Relaxed structures from a DFT study of cyclo[CCHCCHCH] adsorbed on N-terminated ε-TaN(10-11)

They can include metastable forms and reference structures, such as a clean host or a free molecule. Learned potentials proposed many of the starting structures, and made any amorphous part.

A slab (C5H3N48Ta48), relaxed in rev-vdW-DF2 with the first 56 atoms held:
104
Lattice="10.7408 0 0 0 10.4199 0 0 0 25" pbc="T T F"
N 3.712 1.023 6
N 9.083 3.628 6
N 3.712 6.233 6
N 9.083 8.838 6
Ta 5.541 0 6.553
Ta 0.17 2.605 6.553
Ta 5.541 5.21 6.553
Ta 0.17 7.815 6.553
Ta 2.224 0 6.961
N 7.594 0.559 6.961
Ta 7.594 2.605 6.961
N 2.224 3.164 6.961
Ta 2.224 5.21 6.961
N 7.594 5.769 6.961
Ta 7.594 7.815 6.961
N 2.224 8.374 6.961
Ta 9.648 0 7.369
Ta 4.277 2.605 7.369
Ta 9.648 5.21 7.369
Ta 4.277 7.815 7.369
N 0.735 1.023 7.922
N 6.106 3.628 7.922
N 0.735 6.233 7.922
N 6.106 8.838 7.922
N 5.292 1.023 8.447
N 10.662 3.628 8.447
N 5.292 6.233 8.447
N 10.662 8.838 8.447
Ta 7.12 0 9
Ta 1.75 2.605 9
Ta 7.12 5.21 9
Ta 1.75 7.815 9
Ta 3.803 0 9.408
N 9.174 0.559 9.408
Ta 9.174 2.605 9.408
N 3.803 3.164 9.408
Ta 3.803 5.21 9.408
N 9.174 5.769 9.408
Ta 9.174 7.815 9.408
N 3.803 8.374 9.408
Ta 0.486 0 9.816
Ta 5.857 2.605 9.816
Ta 0.486 5.21 9.816
Ta 5.857 7.815 9.816
N 2.315 1.023 10.369
N 7.685 3.628 10.369
N 2.315 6.233 10.369
N 7.685 8.838 10.369
N 6.872 1.023 10.894
N 1.501 3.628 10.894
N 6.872 6.233 10.894
N 1.501 8.838 10.894
Ta 8.7 0 11.447
Ta 3.33 2.605 11.447
Ta 8.7 5.21 11.447
Ta 3.33 7.815 11.447
Ta 0.014 2.601 11.847
N 5.384 3.177 11.82
Ta 0.022 7.803 11.844
N 0.015 0.56 11.851
Ta 5.377 5.213 11.86
N 0.019 5.761 11.86
N 5.381 8.36 11.867
Ta 5.402 10.399 11.855
Ta 2.076 0.001 12.266
Ta 7.44 2.601 12.26
Ta 2.076 5.215 12.28
Ta 7.44 7.812 12.26
N 3.918 1.014 12.792
N 9.274 3.628 12.794
N 3.878 6.242 12.816
N 9.277 8.833 12.788
N 8.416 0.978 13.349
N 8.412 6.216 13.33
N 3.046 3.579 13.355
N 3.047 8.827 13.384
Ta 5.022 2.586 13.847
Ta 10.342 0.024 13.92
Ta 10.347 5.232 13.942
Ta 4.96 7.789 13.944
N 1.619 0.612 14.282
N 7.016 3.191 14.311
Ta 6.868 5.212 14.251
N 1.605 5.814 14.298
Ta 1.476 7.817 14.258
N 6.996 8.394 14.312
Ta 6.876 10.396 14.282
Ta 1.484 2.624 14.354
Ta 3.662 0.082 14.64
Ta 9.096 2.64 14.597
Ta 9.092 7.857 14.591
Ta 3.642 5.124 14.708
N 5.365 6.141 15.144
N 10.685 3.621 15.195
N 0.001 8.804 15.156
N 5.539 0.992 15.401
C 4.529 3.288 15.927
C 4.591 1.781 16.023
C 3.086 3.615 16.23
H 5.302 3.811 16.516
C 3.391 1.266 16.669
C 2.486 2.426 16.7
H 1.475 2.381 17.114
H 3.411 0.487 17.441

A slab (C5H3N48Ta48), relaxed in rev-vdW-DF2 with the first 56 atoms held:
104
Lattice="10.7408 0 0 0 10.4199 0 0 0 25" pbc="T T F"
N 3.712 1.023 6
N 9.083 3.628 6
N 3.712 6.233 6
N 9.083 8.838 6
Ta 5.541 0 6.553
Ta 0.17 2.605 6.553
Ta 5.541 5.21 6.553
Ta 0.17 7.815 6.553
Ta 2.224 0 6.961
N 7.594 0.559 6.961
Ta 7.594 2.605 6.961
N 2.224 3.164 6.961
Ta 2.224 5.21 6.961
N 7.594 5.769 6.961
Ta 7.594 7.815 6.961
N 2.224 8.374 6.961
Ta 9.648 0 7.369
Ta 4.277 2.605 7.369
Ta 9.648 5.21 7.369
Ta 4.277 7.815 7.369
N 0.735 1.023 7.922
N 6.106 3.628 7.922
N 0.735 6.233 7.922
N 6.106 8.838 7.922
N 5.292 1.023 8.447
N 10.662 3.628 8.447
N 5.292 6.233 8.447
N 10.662 8.838 8.447
Ta 7.12 0 9
Ta 1.75 2.605 9
Ta 7.12 5.21 9
Ta 1.75 7.815 9
Ta 3.803 0 9.408
N 9.174 0.559 9.408
Ta 9.174 2.605 9.408
N 3.803 3.164 9.408
Ta 3.803 5.21 9.408
N 9.174 5.769 9.408
Ta 9.174 7.815 9.408
N 3.803 8.374 9.408
Ta 0.486 0 9.816
Ta 5.857 2.605 9.816
Ta 0.486 5.21 9.816
Ta 5.857 7.815 9.816
N 2.315 1.023 10.369
N 7.685 3.628 10.369
N 2.315 6.233 10.369
N 7.685 8.838 10.369
N 6.872 1.023 10.894
N 1.501 3.628 10.894
N 6.872 6.233 10.894
N 1.501 8.838 10.894
Ta 8.7 0 11.447
Ta 3.33 2.605 11.447
Ta 8.7 5.21 11.447
Ta 3.33 7.815 11.447
Ta 0.026 2.575 11.839
Ta 5.384 5.209 11.84
N 5.389 8.373 11.849
Ta 5.388 10.415 11.846
N 0.011 0.534 11.851
N 5.393 3.169 11.858
N 0 5.774 11.861
Ta 0.007 7.812 11.855
Ta 7.456 2.601 12.272
Ta 2.052 5.21 12.262
Ta 7.445 7.819 12.283
Ta 2.07 10.41 12.252
N 3.902 1.029 12.79
N 9.299 3.616 12.81
N 3.897 6.228 12.785
N 9.246 8.845 12.8
N 3.057 3.616 13.324
N 3.054 8.817 13.32
N 8.431 0.991 13.376
N 8.379 6.177 13.38
Ta 4.988 2.641 13.927
Ta 10.337 5.192 13.939
Ta 4.98 7.837 13.931
Ta 10.361 10.369 13.921
Ta 1.54 2.539 14.209
Ta 1.493 7.825 14.247
Ta 6.843 0.018 14.252
N 1.633 0.512 14.312
N 6.989 3.177 14.288
N 1.616 5.816 14.312
N 6.967 8.446 14.285
Ta 6.892 5.223 14.503
Ta 3.72 0.036 14.585
Ta 3.691 5.267 14.594
Ta 9.089 2.694 14.677
Ta 9.027 7.739 14.72
N 0.147 3.535 15.065
N 0.001 8.739 15.148
N 5.351 0.991 15.159
N 5.244 6.264 15.185
C 8.689 4.38 16.009
C 9.459 5.709 16.061
C 8.365 6.728 16.394
C 7.408 4.632 16.666
H 10.345 5.762 16.718
C 7.264 6.024 16.918
H 6.718 3.846 16.977
H 6.384 6.49 17.356
